Relaxed crystal structures

PbTiO3 (Pbam), relaxed in HSE06:
{"group": "Pbam", "cell": {"a": 5.619, "b": 11.143, "c": 3.909}, "sites": [["Pb", "4h", 0.2089, 0.1299, 0.5], ["Ti", "4g", 0.2336, 0.3777, 0], ["O", "2a", 0, 0, 0], ["O", "2c", 0, 0.5, 0], ["O", "4g", 0.0194, 0.2482, 0], ["O", "4h", 0.234, 0.873, 0.5]]}

HfSnO3 (Pbam), relaxed in HSE06:
{"group": "Pbam", "cell": {"a": 5.897, "b": 11.88, "c": 8.063}, "sites": [["Sn", "4g", 0.173, 0.1421, 0], ["Sn", "4h", 0.1615, 0.1179, 0.5], ["Hf", "8i", 0.2275, 0.3769, 0.2501], ["O", "4e", 0, 0, 0.3069], ["O", "4f", 0, 0.5, 0.2657], ["O", "4g", 0.1883, 0.8959, 0], ["O", "4h", 0.2114, 0.8491, 0.5], ["O", "8i", 0.0363, 0.2359, 0.2171]]}

HfSnO3 (Pbam), relaxed in r2SCAN:
{"group": "Pbam", "cell": {"a": 5.886, "b": 11.886, "c": 8.052}, "sites": [["Sn", "4g", 0.176, 0.1406, 0], ["Sn", "4h", 0.1635, 0.118, 0.5], ["Hf", "8i", 0.2276, 0.3767, 0.25], ["O", "4e", 0, 0, 0.3072], ["O", "4f", 0, 0.5, 0.2655], ["O", "4g", 0.1869, 0.8974, 0], ["O", "4h", 0.2114, 0.8485, 0.5], ["O", "8i", 0.0375, 0.2354, 0.2168]]}

ZrSnO3 (Pbam), relaxed in HSE06:
{"group": "Pbam", "cell": {"a": 5.93, "b": 11.98, "c": 8.056}, "sites": [["Sn", "4g", 0.1704, 0.1415, 0], ["Sn", "4h", 0.158, 0.116, 0.5], ["Zr", "8i", 0.2235, 0.3763, 0.25], ["O", "4e", 0, 0, 0.3096], ["O", "4f", 0, 0.5, 0.2668], ["O", "4g", 0.1872, 0.897, 0], ["O", "4h", 0.2104, 0.8486, 0.5], ["O", "8i", 0.0365, 0.2361, 0.2147]]}

PbHfO3 (Pbam), relaxed in HSE06:
{"group": "Pbam", "cell": {"a": 5.888, "b": 11.739, "c": 8.191}, "sites": [["Pb", "4g", 0.2002, 0.1318, 0], ["Pb", "4h", 0.1931, 0.1262, 0.5], ["Hf", "8i", 0.2403, 0.3768, 0.2504], ["O", "4e", 0, 0, 0.2914], ["O", "4f", 0, 0.5, 0.2669], ["O", "4g", 0.2031, 0.8994, 0], ["O", "4h", 0.2254, 0.8474, 0.5], ["O", "8i", 0.0301, 0.2389, 0.2239]]}
